Relaxed structures from a DFT study of Al at the Σ5 (210)[001] symmetric tilt grain boundary in fcc Rh

They can include metastable forms and reference structures, such as a clean host or a free molecule. Learned potentials proposed many of the starting structures, and made any amorphous part.

A periodic cell (AlRh149), relaxed in r2SCAN with the first 25 atoms held:
150
Lattice="9.5015 -4.2492 0 0 8.4984 0 0 0 26.248" pbc="T T T"
Rh 6.651 -1.635 1.146
Rh 0.95 2.614 1.146
Rh 4.751 2.614 1.146
Rh 8.551 2.614 1.146
Rh 2.85 6.863 1.146
Rh 8.551 -3.368 1.787
Rh 2.85 0.881 1.787
Rh 6.651 0.881 1.787
Rh 0.95 5.13 1.787
Rh 4.751 5.13 1.787
Rh 8.551 -3.421 24.378
Rh 2.85 0.828 24.378
Rh 6.651 0.828 24.378
Rh 0.95 5.077 24.378
Rh 4.751 5.077 24.378
Rh 6.651 -1.704 25.025
Rh 0.95 2.545 25.025
Rh 4.751 2.545 25.025
Rh 8.551 2.545 25.025
Rh 2.85 6.794 25.025
Rh 0.95 0.021 26.214
Rh 4.751 0.021 26.214
Rh 8.551 0.021 26.214
Rh 2.85 4.27 26.214
Rh 6.651 4.27 26.214
Rh 4.75 -0.818 2.695
Rh 8.552 -0.819 2.696
Rh 2.85 3.43 2.696
Rh 6.652 3.431 2.695
Rh 0.95 7.679 2.696
Rh 6.651 -2.54 3.58
Rh 0.95 1.708 3.581
Rh 4.75 1.709 3.58
Rh 8.552 1.708 3.581
Rh 2.85 5.957 3.581
Rh 2.85 0.024 4.381
Rh 6.651 0.024 4.381
Rh 0.95 4.271 4.387
Rh 4.751 4.273 4.381
Rh 8.551 4.273 4.381
Rh 4.75 -1.681 5.25
Rh 8.551 -1.681 5.252
Rh 2.849 2.568 5.251
Rh 6.651 2.568 5.25
Rh 0.95 6.817 5.252
Rh 0.95 0.873 6.131
Rh 4.75 0.873 6.13
Rh 8.552 0.871 6.133
Rh 2.851 5.12 6.133
Rh 6.652 5.122 6.13
Rh 2.85 -0.817 6.918
Rh 6.65 -0.816 6.918
Rh 0.95 3.429 6.928
Rh 4.752 3.433 6.918
Rh 8.552 3.432 6.918
Rh 8.552 -2.515 7.805
Rh 2.851 1.734 7.804
Rh 6.652 1.734 7.798
Rh 0.951 5.983 7.8
Rh 4.751 5.983 7.798
Rh 0.95 0.034 8.673
Rh 4.747 0.032 8.668
Rh 8.551 0.028 8.677
Rh 2.851 4.277 8.677
Rh 6.656 4.282 8.668
Rh 6.65 -1.652 9.466
Rh 0.951 2.597 9.472
Rh 4.753 2.598 9.465
Rh 8.554 2.596 9.464
Rh 2.848 6.846 9.464
Rh 8.556 -3.381 10.37
Rh 2.846 0.869 10.369
Rh 6.649 0.872 10.35
Rh 0.95 5.112 10.358
Rh 4.753 5.121 10.35
Rh 4.749 -0.829 11.256
Rh 8.553 -0.833 11.276
Rh 2.849 3.417 11.275
Rh 6.653 3.42 11.255
Rh 0.95 7.665 11.266
Rh 6.647 -2.545 11.899
Rh 4.755 1.705 11.899
Rh 8.55 1.695 11.901
Rh 2.852 5.945 11.902
Rh 0.951 1.669 11.954
Rh 2.845 -0.003 13.077
Rh 6.639 -0.011 13.079
Rh 0.951 4.202 13.1
Rh 4.765 4.237 13.08
Rh 8.558 4.245 13.078
Rh 6.652 -2.586 14.265
Al 0.949 1.713 14.312
Rh 4.748 1.662 14.265
Rh 8.542 1.663 14.268
Rh 2.858 5.911 14.268
Rh 4.751 -0.856 14.905
Rh 8.532 -0.856 14.901
Rh 2.869 3.392 14.901
Rh 6.652 3.394 14.905
Rh 0.951 7.625 14.912
Rh 8.562 -3.417 15.776
Rh 2.839 0.832 15.776
Rh 6.637 0.852 15.822
Rh 0.949 5.062 15.804
Rh 4.764 5.101 15.822
Rh 6.654 -1.698 16.696
Rh 0.949 2.56 16.688
Rh 4.748 2.551 16.695
Rh 8.553 2.561 16.695
Rh 2.848 6.81 16.695
Rh 0.95 -0.002 17.476
Rh 4.759 -0.014 17.512
Rh 8.547 -0.015 17.489
Rh 2.854 4.234 17.488
Rh 6.643 4.235 17.512
Rh 8.555 -2.559 18.356
Rh 2.846 1.691 18.355
Rh 6.654 1.694 18.372
Rh 0.95 5.941 18.362
Rh 4.747 5.943 18.372
Rh 2.848 -0.86 19.245
Rh 6.648 -0.862 19.239
Rh 4.753 3.387 19.239
Rh 8.554 3.389 19.245
Rh 0.95 3.39 19.255
Rh 0.95 0.829 20.026
Rh 4.749 0.826 20.037
Rh 8.55 0.824 20.03
Rh 2.852 5.073 20.03
Rh 6.653 5.075 20.037
Rh 4.75 -1.728 20.919
Rh 8.548 -1.729 20.914
Rh 2.854 2.52 20.913
Rh 6.653 2.521 20.919
Rh 0.95 6.771 20.915
Rh 2.85 -0.027 21.785
Rh 6.651 -0.028 21.785
Rh 0.95 4.219 21.779
Rh 4.75 4.221 21.785
Rh 8.551 4.223 21.785
Rh 6.65 -2.594 22.583
Rh 0.95 1.652 22.585
Rh 4.752 1.655 22.583
Rh 8.552 1.655 22.583
Rh 2.85 5.904 22.583
Rh 4.751 -0.869 23.474
Rh 8.552 -0.871 23.471
Rh 2.851 3.379 23.471
Rh 6.651 3.38 23.473
Rh 0.951 7.628 23.472

A periodic cell (AlRh149), relaxed in r2SCAN with the first 25 atoms held:
150
Lattice="9.5015 -4.2492 0 0 8.4984 0 0 0 26.248" pbc="T T T"
Rh 6.651 -1.635 1.146
Rh 0.95 2.614 1.146
Rh 4.751 2.614 1.146
Rh 8.551 2.614 1.146
Rh 2.85 6.863 1.146
Rh 8.551 -3.368 1.787
Rh 2.85 0.881 1.787
Rh 6.651 0.881 1.787
Rh 0.95 5.13 1.787
Rh 4.751 5.13 1.787
Rh 8.551 -3.421 24.378
Rh 2.85 0.828 24.378
Rh 6.651 0.828 24.378
Rh 0.95 5.077 24.378
Rh 4.751 5.077 24.378
Rh 6.651 -1.704 25.025
Rh 0.95 2.545 25.025
Rh 4.751 2.545 25.025
Rh 8.551 2.545 25.025
Rh 2.85 6.794 25.025
Rh 0.95 0.021 26.214
Rh 4.751 0.021 26.214
Rh 8.551 0.021 26.214
Rh 2.85 4.27 26.214
Rh 6.651 4.27 26.214
Rh 4.751 -0.815 2.694
Rh 8.552 -0.816 2.696
Rh 2.85 3.433 2.696
Rh 6.651 3.434 2.694
Rh 0.95 7.681 2.695
Rh 6.65 -2.536 3.58
Rh 0.95 1.71 3.578
Rh 4.751 1.713 3.58
Rh 8.552 1.713 3.58
Rh 2.849 5.962 3.58
Rh 2.85 0.031 4.382
Rh 6.651 0.029 4.382
Rh 0.95 4.276 4.388
Rh 4.75 4.279 4.382
Rh 8.552 4.28 4.382
Rh 4.749 -1.673 5.248
Rh 6.652 2.576 5.248
Rh 8.547 -1.674 5.254
Rh 2.853 2.575 5.254
Rh 0.95 6.826 5.253
Rh 0.951 0.886 6.136
Rh 4.749 0.882 6.125
Rh 8.55 0.881 6.133
Rh 2.852 5.13 6.133
Rh 6.653 5.132 6.125
Rh 2.847 -0.804 6.92
Rh 6.648 -0.807 6.926
Rh 0.95 3.445 6.912
Rh 4.753 3.443 6.925
Rh 8.554 3.445 6.92
Rh 8.555 -2.506 7.812
Rh 2.847 1.743 7.812
Rh 6.655 1.746 7.794
Rh 0.951 5.994 7.805
Rh 4.747 5.995 7.793
Rh 4.759 0.037 8.651
Rh 8.548 0.037 8.677
Rh 0.95 0.051 8.69
Rh 2.853 4.286 8.677
Rh 6.643 4.286 8.652
Rh 6.654 -1.647 9.469
Rh 0.95 2.612 9.478
Rh 4.748 2.603 9.469
Rh 8.554 2.612 9.467
Rh 2.848 6.862 9.468
Rh 6.637 0.9 10.343
Rh 4.765 5.15 10.342
Rh 8.56 -3.369 10.391
Rh 2.841 0.88 10.39
Rh 0.95 5.111 10.364
Rh 4.752 -0.81 11.258
Rh 8.531 -0.811 11.264
Rh 2.871 3.439 11.262
Rh 6.65 3.439 11.258
Rh 0.95 7.669 11.251
Rh 6.651 -2.531 11.907
Rh 4.751 1.718 11.906
Rh 8.541 1.717 11.902
Al 0.95 1.757 11.855
Rh 2.862 5.965 11.902
Rh 2.849 -0.009 13.097
Rh 6.639 -0.013 13.099
Rh 0.951 4.194 13.079
Rh 4.765 4.237 13.099
Rh 8.554 4.241 13.097
Rh 0.949 1.627 14.213
Rh 6.647 -2.599 14.273
Rh 8.55 1.641 14.268
Rh 4.753 1.651 14.272
Rh 2.85 5.89 14.268
Rh 4.749 -0.874 14.907
Rh 8.553 -0.878 14.89
Rh 2.85 3.371 14.89
Rh 6.654 3.375 14.907
Rh 0.95 7.623 14.894
Rh 8.557 -3.427 15.796
Rh 2.844 0.822 15.796
Rh 6.649 0.824 15.815
Rh 0.95 5.063 15.807
Rh 4.752 5.073 15.815
Rh 6.649 -1.702 16.699
Rh 0.949 2.545 16.693
Rh 4.752 2.547 16.699
Rh 8.554 2.546 16.698
Rh 2.847 6.795 16.698
Rh 0.95 -0.018 17.491
Rh 4.747 -0.019 17.496
Rh 8.551 -0.023 17.489
Rh 2.851 4.226 17.489
Rh 6.656 4.23 17.496
Rh 8.551 -2.567 18.362
Rh 2.85 1.682 18.362
Rh 6.651 1.682 18.367
Rh 0.95 5.931 18.366
Rh 4.75 5.932 18.367
Rh 2.85 -0.871 19.247
Rh 6.649 -0.871 19.246
Rh 0.95 3.375 19.237
Rh 4.752 3.378 19.246
Rh 8.552 3.378 19.246
Rh 0.95 0.816 20.031
Rh 4.75 0.817 20.033
Rh 8.551 0.815 20.03
Rh 2.851 5.064 20.03
Rh 6.652 5.066 20.033
Rh 4.751 -1.736 20.917
Rh 8.552 -1.736 20.916
Rh 2.85 2.513 20.916
Rh 6.651 2.514 20.917
Rh 0.951 6.762 20.915
Rh 2.85 -0.033 21.786
Rh 6.65 -0.033 21.786
Rh 0.95 4.214 21.78
Rh 4.751 4.216 21.786
Rh 8.552 4.216 21.786
Rh 6.651 -2.599 22.582
Rh 8.552 1.65 22.581
Rh 0.95 1.65 22.581
Rh 4.751 1.651 22.582
Rh 2.85 5.899 22.581
Rh 4.751 -0.872 23.473
Rh 8.552 -0.873 23.47
Rh 2.85 3.376 23.471
Rh 6.652 3.377 23.472
Rh 0.95 7.625 23.471

A periodic cell (AlRh150), relaxed in r2SCAN with the first 25 atoms held:
151
Lattice="9.5015 -4.2492 0 0 8.4984 0 0 0 26.248" pbc="T T T"
Rh 6.651 -1.635 1.146
Rh 0.95 2.614 1.146
Rh 4.751 2.614 1.146
Rh 8.551 2.614 1.146
Rh 2.85 6.863 1.146
Rh 8.551 -3.368 1.787
Rh 2.85 0.881 1.787
Rh 6.651 0.881 1.787
Rh 0.95 5.13 1.787
Rh 4.751 5.13 1.787
Rh 8.551 -3.421 24.378
Rh 2.85 0.828 24.378
Rh 6.651 0.828 24.378
Rh 0.95 5.077 24.378
Rh 4.751 5.077 24.378
Rh 6.651 -1.704 25.025
Rh 0.95 2.545 25.025
Rh 4.751 2.545 25.025
Rh 8.551 2.545 25.025
Rh 2.85 6.794 25.025
Rh 0.95 0.021 26.214
Rh 4.751 0.021 26.214
Rh 8.551 0.021 26.214
Rh 2.85 4.27 26.214
Rh 6.651 4.27 26.214
Rh 4.75 -0.818 2.683
Rh 8.552 -0.819 2.683
Rh 2.852 3.431 2.682
Rh 6.651 3.433 2.683
Rh 0.95 7.683 2.683
Rh 6.649 -2.543 3.568
Rh 0.951 1.706 3.568
Rh 4.751 1.707 3.565
Rh 8.551 1.709 3.561
Rh 2.849 5.957 3.565
Rh 2.851 0.024 4.366
Rh 6.65 0.023 4.358
Rh 0.951 4.272 4.358
Rh 4.749 4.273 4.366
Rh 8.551 4.273 4.366
Rh 4.748 -1.683 5.229
Rh 8.551 -1.684 5.227
Rh 2.852 2.567 5.229
Rh 6.651 2.572 5.226
Rh 0.949 6.821 5.226
Rh 0.95 0.872 6.109
Rh 4.755 0.873 6.098
Rh 8.552 0.882 6.077
Rh 2.847 5.122 6.098
Rh 6.652 5.121 6.109
Rh 2.848 -0.815 6.893
Rh 6.65 -0.817 6.882
Rh 0.951 3.432 6.882
Rh 4.753 3.434 6.893
Rh 8.551 3.433 6.896
Rh 8.552 -2.517 7.777
Rh 2.855 1.731 7.763
Rh 6.654 1.74 7.764
Rh 0.948 5.989 7.764
Rh 4.747 5.98 7.763
Rh 0.945 0.031 8.648
Rh 4.76 0.027 8.62
Rh 8.552 0.048 8.563
Rh 2.842 4.276 8.621
Rh 6.656 4.281 8.648
Rh 6.644 -1.657 9.419
Rh 0.958 2.591 9.419
Rh 4.755 2.589 9.434
Rh 8.551 2.595 9.446
Rh 2.846 6.838 9.434
Rh 2.886 0.852 10.28
Rh 6.64 0.876 10.309
Rh 0.961 5.126 10.308
Rh 4.715 5.101 10.28
Rh 8.551 -3.383 10.353
Rh 8.552 -0.766 11.047
Rh 4.734 -0.834 11.216
Rh 2.868 3.415 11.216
Rh 6.641 3.4 11.231
Rh 0.961 7.649 11.23
Rh 6.531 -2.581 11.864
Rh 1.07 1.668 11.864
Rh 4.748 1.689 11.892
Rh 8.552 1.686 11.892
Rh 2.854 5.939 11.893
Al 8.551 -1.892 13.067
Rh 2.859 -0.028 13.088
Rh 6.624 -0.019 13.085
Rh 8.554 4.128 13.104
Rh 0.979 4.23 13.084
Rh 4.745 4.22 13.089
Rh 6.559 -2.637 14.308
Rh 1.043 1.612 14.309
Rh 4.747 1.634 14.279
Rh 8.551 1.627 14.279
Rh 2.853 5.883 14.279
Rh 4.739 -0.884 14.946
Rh 2.864 3.365 14.946
Rh 6.643 3.352 14.938
Rh 0.961 7.601 14.938
Rh 8.552 -0.824 15.121
Rh 8.551 -3.436 15.825
Rh 2.883 0.802 15.878
Rh 6.641 0.826 15.856
Rh 0.961 5.076 15.857
Rh 4.718 5.051 15.878
Rh 6.643 -1.712 16.747
Rh 0.958 2.537 16.747
Rh 4.753 2.535 16.729
Rh 8.551 2.539 16.721
Rh 2.849 6.785 16.729
Rh 0.948 -0.025 17.521
Rh 4.759 -0.028 17.542
Rh 2.844 4.222 17.542
Rh 6.654 4.224 17.52
Rh 8.552 -0.006 17.605
Rh 8.551 -2.572 18.393
Rh 2.854 1.676 18.403
Rh 6.652 1.685 18.402
Rh 0.949 5.934 18.403
Rh 4.747 5.925 18.403
Rh 2.849 -0.873 19.272
Rh 6.65 -0.874 19.283
Rh 0.952 3.375 19.283
Rh 4.752 3.376 19.271
Rh 8.551 3.376 19.27
Rh 0.95 0.813 20.055
Rh 4.755 0.814 20.065
Rh 8.552 0.823 20.087
Rh 2.847 5.063 20.065
Rh 6.652 5.062 20.055
Rh 4.749 -1.739 20.939
Rh 8.552 -1.74 20.942
Rh 2.853 2.51 20.939
Rh 6.651 2.515 20.941
Rh 0.951 6.765 20.942
Rh 2.852 -0.035 21.802
Rh 6.65 -0.036 21.809
Rh 0.951 4.214 21.809
Rh 4.749 4.215 21.802
Rh 8.551 4.215 21.801
Rh 6.65 -2.602 22.595
Rh 0.952 1.647 22.595
Rh 4.752 1.649 22.598
Rh 8.552 1.65 22.602
Rh 2.85 5.897 22.598
Rh 4.75 -0.872 23.485
Rh 8.552 -0.873 23.485
Rh 2.852 3.376 23.485
Rh 6.652 3.378 23.485
Rh 0.951 7.628 23.486

A periodic cell (AlRh149), relaxed in r2SCAN with the first 25 atoms held:
150
Lattice="9.5015 -4.2492 0 0 8.4984 0 0 0 26.248" pbc="T T T"
Rh 6.651 -1.635 1.146
Rh 0.95 2.614 1.146
Rh 4.751 2.614 1.146
Rh 8.551 2.614 1.146
Rh 2.85 6.863 1.146
Rh 8.551 -3.368 1.787
Rh 2.85 0.881 1.787
Rh 6.651 0.881 1.787
Rh 0.95 5.13 1.787
Rh 4.751 5.13 1.787
Rh 8.551 -3.421 24.378
Rh 2.85 0.828 24.378
Rh 6.651 0.828 24.378
Rh 0.95 5.077 24.378
Rh 4.751 5.077 24.378
Rh 6.651 -1.704 25.025
Rh 0.95 2.545 25.025
Rh 4.751 2.545 25.025
Rh 8.551 2.545 25.025
Rh 2.85 6.794 25.025
Rh 0.95 0.021 26.214
Rh 4.751 0.021 26.214
Rh 8.551 0.021 26.214
Rh 2.85 4.27 26.214
Rh 6.651 4.27 26.214
Rh 4.751 -0.818 2.694
Rh 8.552 -0.818 2.694
Rh 2.85 3.431 2.694
Rh 6.651 3.431 2.694
Rh 0.95 7.68 2.694
Rh 6.651 -2.54 3.579
Rh 0.95 1.709 3.579
Rh 4.751 1.709 3.579
Rh 8.551 1.709 3.579
Rh 2.85 5.958 3.579
Rh 2.85 0.025 4.38
Rh 6.651 0.025 4.38
Rh 0.95 4.274 4.378
Rh 4.75 4.274 4.38
Rh 8.551 4.274 4.379
Rh 4.75 -1.68 5.248
Rh 8.551 -1.68 5.249
Rh 2.849 2.569 5.249
Rh 6.65 2.569 5.248
Rh 0.949 6.818 5.249
Rh 0.95 0.873 6.128
Rh 4.751 0.874 6.128
Rh 8.552 0.873 6.129
Rh 2.85 5.122 6.129
Rh 6.651 5.123 6.128
Rh 2.85 -0.816 6.915
Rh 6.651 -0.816 6.916
Rh 0.95 3.433 6.918
Rh 4.75 3.433 6.916
Rh 8.551 3.433 6.915
Rh 8.553 -2.513 7.798
Rh 2.85 1.736 7.798
Rh 6.652 1.736 7.797
Rh 0.95 5.984 7.798
Rh 4.75 5.985 7.797
Rh 0.95 0.031 8.667
Rh 4.75 0.032 8.665
Rh 8.553 0.031 8.668
Rh 2.849 4.28 8.668
Rh 6.651 4.281 8.665
Rh 6.651 -1.652 9.464
Rh 0.949 2.593 9.474
Rh 4.75 2.597 9.464
Rh 8.551 2.598 9.462
Rh 2.85 6.848 9.462
Rh 6.652 0.872 10.348
Rh 4.749 5.121 10.348
Rh 8.55 -3.378 10.353
Rh 2.851 0.872 10.352
Rh 0.949 5.124 10.355
Rh 4.751 -0.831 11.256
Rh 8.548 -0.828 11.262
Rh 2.853 3.421 11.262
Rh 6.65 3.418 11.256
Rh 0.95 7.673 11.262
Rh 6.65 -2.555 11.9
Rh 0.95 1.706 11.902
Rh 4.751 1.694 11.9
Rh 8.55 1.703 11.903
Rh 2.851 5.953 11.903
Rh 2.858 -0.011 13.086
Rh 6.646 -0.005 13.072
Rh 0.951 4.235 13.094
Rh 4.757 4.244 13.073
Rh 8.544 4.238 13.085
Rh 6.645 -2.589 14.27
Rh 0.95 1.668 14.29
Rh 4.755 1.66 14.27
Rh 8.546 1.658 14.275
Rh 2.854 5.907 14.275
Rh 4.759 -0.87 14.905
Rh 8.553 -0.866 14.909
Rh 2.85 3.384 14.909
Rh 6.643 3.379 14.904
Rh 0.95 7.652 14.905
Rh 8.559 -3.409 15.817
Rh 2.842 0.841 15.817
Rh 6.647 0.833 15.819
Rh 0.949 5.072 15.812
Rh 4.753 5.082 15.818
Rh 6.658 -1.694 16.705
Al 0.949 2.575 16.721
Rh 4.743 2.555 16.706
Rh 8.55 2.555 16.703
Rh 2.851 6.804 16.704
Rh 0.95 -0.013 17.498
Rh 4.751 -0.009 17.501
Rh 8.552 -0.02 17.492
Rh 2.848 4.229 17.493
Rh 6.651 4.24 17.502
Rh 8.557 -2.564 18.36
Rh 2.844 1.686 18.361
Rh 6.641 1.701 18.376
Rh 0.95 5.919 18.367
Rh 4.761 5.95 18.376
Rh 2.85 -0.868 19.249
Rh 6.652 -0.873 19.248
Rh 0.949 3.386 19.234
Rh 4.75 3.377 19.248
Rh 8.552 3.381 19.248
Rh 0.95 0.826 20.027
Rh 4.758 0.815 20.048
Rh 8.548 0.815 20.032
Rh 2.853 5.064 20.032
Rh 6.643 5.065 20.048
Rh 4.749 -1.732 20.924
Rh 8.553 -1.732 20.915
Rh 2.849 2.518 20.915
Rh 6.653 2.518 20.924
Rh 0.95 6.764 20.916
Rh 2.849 -0.028 21.786
Rh 6.649 -0.032 21.781
Rh 0.95 4.224 21.801
Rh 4.751 4.218 21.781
Rh 8.552 4.221 21.786
Rh 6.652 -2.598 22.587
Rh 0.95 1.658 22.58
Rh 4.75 1.652 22.587
Rh 8.55 1.654 22.583
Rh 2.853 5.903 22.584
Rh 4.751 -0.87 23.476
Rh 8.549 -0.87 23.473
Rh 2.854 3.379 23.473
Rh 6.651 3.379 23.475
Rh 0.951 7.63 23.473

A periodic cell (AlRh149), relaxed in r2SCAN with the first 25 atoms held:
150
Lattice="9.5015 -4.2492 0 0 8.4984 0 0 0 26.248" pbc="T T T"
Rh 6.651 -1.635 1.146
Rh 0.95 2.614 1.146
Rh 4.751 2.614 1.146
Rh 8.551 2.614 1.146
Rh 2.85 6.863 1.146
Rh 8.551 -3.368 1.787
Rh 2.85 0.881 1.787
Rh 6.651 0.881 1.787
Rh 0.95 5.13 1.787
Rh 4.751 5.13 1.787
Rh 8.551 -3.421 24.378
Rh 2.85 0.828 24.378
Rh 6.651 0.828 24.378
Rh 0.95 5.077 24.378
Rh 4.751 5.077 24.378
Rh 6.651 -1.704 25.025
Rh 0.95 2.545 25.025
Rh 4.751 2.545 25.025
Rh 8.551 2.545 25.025
Rh 2.85 6.794 25.025
Rh 0.95 0.021 26.214
Rh 4.751 0.021 26.214
Rh 8.551 0.021 26.214
Rh 2.85 4.27 26.214
Rh 6.651 4.27 26.214
Rh 4.751 -0.816 2.691
Rh 8.549 -0.816 2.694
Rh 2.853 3.433 2.694
Rh 6.651 3.433 2.692
Rh 0.951 7.684 2.694
Rh 6.651 -2.539 3.575
Rh 0.95 1.716 3.583
Rh 4.75 1.71 3.575
Rh 8.549 1.712 3.579
Rh 2.852 5.961 3.579
Rh 2.848 0.029 4.381
Rh 6.649 0.025 4.387
Rh 0.95 4.282 4.367
Rh 4.751 4.275 4.386
Rh 8.553 4.279 4.381
Rh 4.748 -1.677 5.243
Rh 6.653 2.573 5.243
Rh 8.553 -1.677 5.253
Rh 2.848 2.573 5.253
Rh 0.949 6.82 5.252
Rh 0.95 0.884 6.137
Rh 4.759 0.873 6.115
Rh 8.549 0.872 6.132
Rh 2.853 5.122 6.132
Rh 6.644 5.122 6.114
Rh 2.85 -0.812 6.917
Rh 6.651 -0.817 6.917
Rh 0.95 3.441 6.932
Rh 4.75 3.433 6.917
Rh 8.552 3.437 6.916
Rh 8.558 -2.51 7.807
Rh 2.845 1.74 7.807
Rh 6.642 1.755 7.79
Rh 0.951 5.973 7.8
Rh 4.762 6.003 7.79
Rh 0.951 0.04 8.669
Rh 4.752 0.044 8.664
Rh 8.553 0.032 8.675
Rh 2.849 4.281 8.674
Rh 6.651 4.293 8.664
Al 0.951 2.626 9.442
Rh 6.659 -1.642 9.46
Rh 4.744 2.607 9.46
Rh 8.55 2.608 9.46
Rh 2.853 6.856 9.46
Rh 8.559 -3.359 10.35
Rh 2.843 0.89 10.35
Rh 6.648 0.883 10.348
Rh 4.753 5.132 10.348
Rh 0.95 5.122 10.354
Rh 4.759 -0.823 11.259
Rh 8.553 -0.821 11.256
Rh 2.85 3.429 11.255
Rh 6.644 3.426 11.259
Rh 0.95 7.698 11.259
Rh 6.645 -2.534 11.902
Rh 0.951 1.721 11.879
Rh 4.758 1.716 11.902
Rh 8.547 1.713 11.895
Rh 2.855 5.962 11.895
Rh 2.858 -0.012 13.092
Rh 6.648 -0.005 13.104
Rh 0.952 4.238 13.081
Rh 4.756 4.243 13.104
Rh 8.546 4.237 13.092
Rh 6.65 -2.608 14.271
Rh 4.751 1.641 14.271
Rh 0.95 1.656 14.266
Rh 8.55 1.65 14.267
Rh 2.852 5.899 14.267
Rh 4.753 -0.875 14.909
Rh 8.55 -0.872 14.903
Rh 2.854 3.378 14.903
Rh 6.651 3.374 14.909
Rh 0.951 7.63 14.904
Rh 8.551 -3.424 15.813
Rh 2.85 0.825 15.813
Rh 6.652 0.825 15.817
Rh 0.95 5.077 15.811
Rh 4.749 5.074 15.817
Rh 6.652 -1.702 16.701
Rh 0.95 2.542 16.691
Rh 4.75 2.547 16.701
Rh 8.552 2.548 16.702
Rh 2.85 6.798 16.702
Rh 0.951 -0.02 17.498
Rh 4.751 -0.019 17.501
Rh 8.554 -0.02 17.498
Rh 2.849 4.229 17.498
Rh 6.652 4.231 17.501
Rh 8.553 -2.565 18.369
Rh 2.85 1.685 18.369
Rh 6.652 1.684 18.369
Rh 0.95 5.933 18.369
Rh 4.75 5.934 18.369
Rh 6.651 -0.87 19.249
Rh 0.95 3.378 19.247
Rh 4.751 3.379 19.249
Rh 8.552 3.379 19.25
Rh 2.85 -0.87 19.25
Rh 0.951 0.817 20.035
Rh 4.751 0.818 20.035
Rh 8.552 0.817 20.034
Rh 2.85 5.066 20.035
Rh 6.652 5.067 20.035
Rh 4.751 -1.734 20.92
Rh 8.553 -1.734 20.919
Rh 2.85 2.515 20.918
Rh 6.651 2.515 20.919
Rh 0.951 6.764 20.919
Rh 2.85 -0.032 21.788
Rh 6.651 -0.032 21.788
Rh 0.95 4.217 21.79
Rh 4.75 4.217 21.787
Rh 8.551 4.217 21.788
Rh 6.651 -2.598 22.584
Rh 0.951 1.651 22.584
Rh 4.752 1.651 22.584
Rh 8.552 1.651 22.584
Rh 2.851 5.9 22.584
Rh 4.751 -0.872 23.474
Rh 8.552 -0.872 23.474
Rh 2.851 3.377 23.474
Rh 6.651 3.377 23.473
Rh 0.95 7.626 23.474
